Relaxed surfaces of GePGa (P3m1)

Miller indices refer to the conventional cell with roughly a = 3.9 Å, c = 19.2 Å. A slab's termination, or an adsorbate's site, needn't be the most stable one. Unless it was free, the lattice is the bulk crystal's, which may come from another functional.

A (11-20) slab (24 Ga, 24 Ge and 24 P atoms), relaxed in r2SCAN:
72
Lattice="6.7734 0 0 0 19.1528 0 0 0 23.7165" pbc="T T F"
Ge 2.108 15.035 6.491
Ge 4.322 18.387 6.465
P 6.744 11.714 6.841
P 6.722 2.35 6.867
P 2.218 5.49 6.86
P 4.476 8.611 6.855
Ge 6.483 0.088 7.292
Ge 4.216 15.981 7.265
Ga 2.023 12.702 7.398
Ga 2.014 3.285 7.463
Ga 4.271 6.411 7.471
Ga 6.528 9.524 7.468
Ge 5.75 14.934 8.831
Ge 1.293 15.789 8.773
Ge 3.546 19.084 8.772
Ga 5.708 3.066 8.9
Ga 1.199 6.194 8.895
Ga 3.454 9.334 8.883
Ga 5.723 12.461 8.859
Ge 1.254 18.237 8.862
P 3.476 2.276 8.977
P 5.728 5.408 8.993
P 1.21 8.535 8.995
P 3.465 11.683 8.961
Ge 2.345 14.941 10.826
Ge 4.607 18.243 10.812
P 0.08 2.276 10.858
Ga 2.334 3.059 10.931
P 2.326 5.411 10.868
Ga 4.579 6.208 10.934
P 4.575 8.558 10.863
Ga 0.058 9.344 10.932
P 0.06 11.698 10.86
Ga 2.324 12.472 10.916
Ge 4.628 15.79 10.868
Ge 0.114 19.076 10.888
Ga 5.721 3.059 12.786
P 5.713 5.411 12.848
Ga 1.192 6.208 12.782
Ga 3.445 9.344 12.784
Ga 5.711 12.472 12.801
Ge 1.241 15.79 12.848
Ge 3.5 19.076 12.828
P 3.467 2.276 12.858
P 1.188 8.558 12.853
P 3.447 11.698 12.856
Ge 5.731 14.941 12.89
Ge 1.22 18.243 12.904
P 0.089 2.276 14.739
P 2.341 5.408 14.724
P 4.597 8.535 14.721
Ga 2.321 3.066 14.816
Ga 4.586 6.194 14.822
Ga 0.067 9.334 14.833
P 0.078 11.683 14.755
Ga 2.336 12.461 14.858
Ge 2.363 14.934 14.885
Ge 4.679 15.789 14.943
Ge 4.641 18.237 14.855
Ge 0.159 19.084 14.945
Ga 0.885 6.411 16.246
Ga 3.141 9.524 16.249
Ga 5.4 3.285 16.253
Ga 5.41 12.702 16.318
Ge 3.096 0.088 16.425
Ge 0.83 15.981 16.451
P 3.335 2.35 16.85
P 5.605 5.49 16.857
P 1.09 8.611 16.861
P 3.358 11.714 16.875
Ge 5.495 15.035 17.225
Ge 0.936 18.387 17.252

A (01-18) slab (24 Ga, 24 Ge and 24 P atoms), relaxed in r2SCAN with the first 24 atoms held:
72
Lattice="3.9106 0 0 0 33.1796 0 0 0 23.91" pbc="T T F"
Ge 1.955 4.111 10.92
Ge 0 5.522 10.88
P 1.955 9.646 10.912
Ga 0 11.018 10.927
P 1.955 15.139 10.965
Ga 0 16.513 10.976
P 1.955 20.633 11.016
Ga 0 22.006 11.029
Ge 1.955 31.69 11.019
Ge 0 33.109 10.969
P 1.955 26.126 11.067
Ga 0 27.503 11.075
Ge 1.955 8.287 12.835
Ge 1.955 2.694 12.923
Ge 0 6.876 12.875
P 0 12.412 12.867
Ga 1.955 13.784 12.882
P 0 17.905 12.919
Ga 1.955 19.279 12.931
Ge 0 1.276 12.974
P 0 23.398 12.97
Ga 1.955 24.771 12.984
P 0 28.892 13.022
Ga 1.955 30.269 13.03
Ge 0 0.139 6.568
Ge 0 27.885 6.562
P 1.955 3.995 6.884
P 1.955 9.559 6.92
P 1.955 15.052 6.956
P 1.955 20.54 7.019
Ge 1.955 26.613 7.405
Ge 1.955 32.077 7.398
Ga 0 5.102 7.491
Ga 0 10.679 7.526
Ga 0 16.178 7.562
Ga 0 21.657 7.64
Ge 0 1.217 8.856
Ge 1.955 2.711 8.896
Ga 1.955 8.294 8.924
P 0 6.93 8.967
P 0 12.45 9.033
Ga 1.955 13.817 8.976
Ga 1.955 19.298 9.033
Ge 0 28.777 8.956
Ge 1.955 30.271 8.996
P 0 17.935 9.075
P 0 23.44 9.114
Ga 1.955 24.812 9.09
Ge 1.955 9.713 14.832
P 1.955 15.186 14.787
Ge 0 11.182 14.91
Ga 0 16.56 14.882
P 1.955 20.662 14.861
Ga 0 22.031 14.926
P 1.955 26.16 14.914
Ge 1.955 4.083 14.959
Ge 0 5.546 14.976
Ga 0 27.525 14.982
P 1.955 31.667 14.961
Ga 0 33.03 15.027
Ga 1.955 18.873 16.338
Ge 1.955 7.886 16.436
Ge 1.955 13.488 16.354
Ga 1.955 24.368 16.387
Ga 1.955 29.871 16.433
Ga 1.955 2.194 16.52
P 0 17.737 16.929
P 0 23.233 16.968
P 0 28.743 17.017
P 0 1.048 17.084
Ge 0 12.314 17.186
Ge 0 6.687 17.265

A (11-21) slab (24 Ga, 24 Ge and 24 P atoms), relaxed in r2SCAN with the first 26 atoms held:
72
Lattice="6.7734 0 0 3.3867 19.2523 0 0 0 25.5251" pbc="T T F"
Ge 7.902 17.996 10.774
Ge 3.387 18.839 10.86
P 6.773 1.93 11.1
Ga 2.258 2.705 11.179
P 2.258 5.041 11.417
Ga 4.516 5.821 11.497
P 4.516 8.154 11.735
Ga 6.773 8.932 11.814
P 6.773 11.267 12.053
Ga 2.258 12.051 12.133
Ge 9.031 14.501 12.383
Ge 4.516 15.357 12.47
Ge 4.516 17.798 12.72
Ge 6.773 18.64 12.806
P 3.387 1.731 13.045
Ga 5.644 2.507 13.124
P 5.644 4.842 13.362
Ga 1.129 5.622 13.442
P 7.902 7.956 13.68
Ga 3.387 8.733 13.76
P 3.387 11.068 13.998
Ga 5.644 11.853 14.078
Ge 5.644 14.303 14.328
Ge 7.902 15.158 14.416
Ge 7.902 17.599 14.665
Ge 3.387 18.442 14.751
Ge 9.495 19.211 7.139
P 6.598 2.296 7.181
P 2.126 5.457 7.43
P 4.39 8.597 7.74
Ga 1.885 3.183 7.818
Ga 4.175 6.33 8.113
P 6.656 11.703 8.056
Ge 8.769 15.061 8.059
Ga 6.443 9.447 8.428
Ga 8.704 12.636 8.705
Ge 4.538 18.26 8.681
Ge 7.04 19.002 8.674
Ge 4.14 15.846 8.922
P 3.39 2.049 9.209
Ga 5.609 2.88 9.207
P 5.653 5.207 9.519
Ga 1.127 5.983 9.518
P 7.919 8.314 9.83
Ga 3.39 9.115 9.835
P 3.394 11.453 10.132
Ga 5.653 12.229 10.147
Ge 5.686 14.682 10.395
Ge 8 15.582 10.433
P 6.806 1.522 14.968
Ga 2.315 2.227 15.136
P 2.297 4.599 15.262
Ga 4.535 5.39 15.413
P 4.553 7.74 15.585
Ga 6.805 8.488 15.73
P 6.837 10.84 15.889
Ga 2.31 11.628 16.054
Ge 9.089 14.065 16.279
Ge 4.546 15.107 16.402
Ga 5.352 2.369 16.603
Ge 6.818 18.264 16.803
Ga 7.637 5.477 16.865
Ge 4.302 17.509 16.868
P 3.32 1.379 17.101
Ga 3.119 8.589 17.2
P 5.576 4.53 17.372
Ga 5.391 11.643 17.515
P 7.834 7.625 17.695
Ge 7.885 15.354 17.942
P 3.321 10.742 18.042
Ge 5.857 14.026 18.159
Ge 8.775 17.589 18.476

A (11-21) slab (24 Ga, 24 Ge and 24 P atoms), relaxed in r2SCAN with the first 26 atoms held:
72
Lattice="6.7734 0 0 3.3867 19.2523 0 0 0 25.5251" pbc="T T F"
Ge 7.902 17.996 10.774
Ge 3.387 18.839 10.86
P 6.773 1.93 11.1
Ga 2.258 2.705 11.179
P 2.258 5.041 11.417
Ga 4.516 5.821 11.497
P 4.516 8.154 11.735
Ga 6.773 8.932 11.814
P 6.773 11.267 12.053
Ga 2.258 12.051 12.133
Ge 9.031 14.501 12.383
Ge 4.516 15.357 12.47
Ge 4.516 17.798 12.72
Ge 6.773 18.64 12.806
P 3.387 1.731 13.045
Ga 5.644 2.507 13.124
P 5.644 4.842 13.362
Ga 1.129 5.622 13.442
P 7.902 7.956 13.68
Ga 3.387 8.733 13.76
P 3.387 11.068 13.998
Ga 5.644 11.853 14.078
Ge 5.644 14.303 14.328
Ge 7.902 15.158 14.416
Ge 7.902 17.599 14.665
Ge 3.387 18.442 14.751
P 6.59 2.29 7.183
Ge 9.48 19.21 7.188
P 2.12 5.458 7.428
P 4.388 8.595 7.738
Ga 1.88 3.184 7.811
Ga 4.173 6.329 8.11
P 6.652 11.699 8.054
Ge 8.767 15.059 8.055
Ga 6.442 9.444 8.426
Ga 8.7 12.633 8.701
Ge 4.544 18.242 8.684
Ge 7.028 19.009 8.685
Ge 4.148 15.822 8.91
P 3.386 2.055 9.205
Ga 5.606 2.881 9.213
P 5.651 5.207 9.518
Ga 1.126 5.982 9.52
P 7.919 8.313 9.829
Ga 3.389 9.115 9.835
P 3.391 11.454 10.129
Ga 5.652 12.225 10.147
Ge 5.689 14.678 10.395
Ge 7.999 15.579 10.431
P 6.806 1.523 14.966
Ga 2.313 2.229 15.136
P 2.297 4.6 15.261
Ga 4.535 5.393 15.414
P 4.552 7.742 15.585
Ga 6.804 8.495 15.731
P 6.832 10.847 15.892
Ga 2.305 11.631 16.055
Ge 9.104 14.069 16.27
Ge 4.562 15.095 16.408
Ga 5.35 2.369 16.601
Ge 6.815 18.261 16.805
Ga 7.636 5.478 16.864
Ge 4.303 17.5 16.862
P 3.318 1.378 17.097
Ga 3.117 8.593 17.2
P 5.575 4.529 17.37
Ga 5.385 11.666 17.516
P 7.832 7.625 17.693
Ge 7.858 15.344 17.915
P 3.319 10.744 18.038
Ge 5.817 14.036 18.237
Ge 8.763 17.572 18.466

A (10-11) slab (32 Ga, 32 Ge and 32 P atoms), relaxed in r2SCAN with the first 36 atoms held:
96
Lattice="7.8212 0 0 1.9553 19.4499 0 0 0 26.0623" pbc="T T F"
P 1.955 7.482 10.735
P 5.866 7.482 10.735
Ge 3.911 13.961 10.734
Ge 7.821 13.961 10.734
P 3.911 1.124 10.757
P 7.821 1.124 10.757
Ga 1.955 1.695 12.004
Ga 5.866 1.695 12.004
Ga 3.911 8.055 11.982
Ga 7.821 8.055 11.982
Ge 1.955 14.611 11.995
Ge 5.866 14.611 11.995
P 1.955 4.007 12.413
P 5.866 4.007 12.413
P 3.911 10.366 12.391
P 7.821 10.366 12.391
Ge 1.955 17.027 12.422
Ge 5.866 17.027 12.422
Ga 1.955 10.946 13.64
Ga 5.866 10.946 13.64
Ga 3.911 4.582 13.661
Ga 7.821 4.582 13.661
Ge 3.911 17.665 13.682
Ge 7.821 17.665 13.682
P 1.955 0.534 14.092
P 5.866 0.534 14.092
P 3.911 6.892 14.069
P 7.821 6.892 14.069
Ge 1.955 13.371 14.069
Ge 5.866 13.371 14.069
Ga 3.911 1.105 15.339
Ga 7.821 1.105 15.339
Ga 1.955 7.465 15.317
Ga 5.866 7.465 15.317
Ge 3.911 14.021 15.33
Ge 7.821 14.021 15.33
Ge 3.423 18.917 6.68
Ge 1.977 14.985 6.893
Ge 5.857 14.973 6.915
P 1.948 1.764 7.27
P 3.932 8.185 7.263
P 7.817 8.219 7.251
P 5.947 1.76 7.39
Ge 8.789 19.149 7.415
Ga 0.731 6.092 7.537
Ga 3.205 6.054 7.56
Ga 1.969 12.78 7.751
Ga 5.854 12.757 7.768
Ga 3.877 2.098 8.547
Ga 5.874 8.488 8.543
Ga 1.964 8.645 8.538
Ge 7.835 15.117 8.534
Ga 7.949 2.287 8.605
Ge 3.912 15.183 8.567
Ge 3.857 17.688 8.88
Ge 7.799 17.57 8.997
P 3.924 4.469 9.125
P 5.866 10.891 9.124
P 7.801 4.582 9.155
P 1.961 10.955 9.177
Ga 5.845 5.17 10.32
Ge 1.973 18.241 10.325
Ge 5.813 18.252 10.264
Ga 1.964 5.136 10.352
Ga 3.942 11.557 10.381
Ga 7.795 11.554 10.377
P 3.942 3.428 15.67
P 1.931 9.786 15.652
P 7.797 3.414 15.846
P 5.879 9.772 15.826
Ge 7.84 16.431 15.84
Ge 3.874 16.456 15.776
Ga 2.047 3.822 16.983
Ga 3.814 10.267 16.973
Ga 7.913 10.366 17.03
Ga 5.77 3.972 17.072
Ge 5.824 16.79 17.157
Ge 1.985 16.941 17.241
P 1.961 6.142 17.326
P 5.872 19.179 17.341
P 5.858 6.378 17.494
Ge 3.894 12.658 17.466
Ge 7.821 12.831 17.538
P 1.959 19.435 17.502
Ga 2.089 0.856 18.224
Ga 5.74 0.869 18.219
Ga 3.779 7.271 18.216
Ga 7.948 7.261 18.197
Ge 2.034 13.904 18.347
Ge 5.773 13.867 18.356
P 2.77 2.864 19.096
P 5.036 2.868 19.107
P 8.64 9.243 19.094
P 3.083 9.252 19.096
Ge 2.615 15.971 19.456
Ge 5.256 15.969 19.452
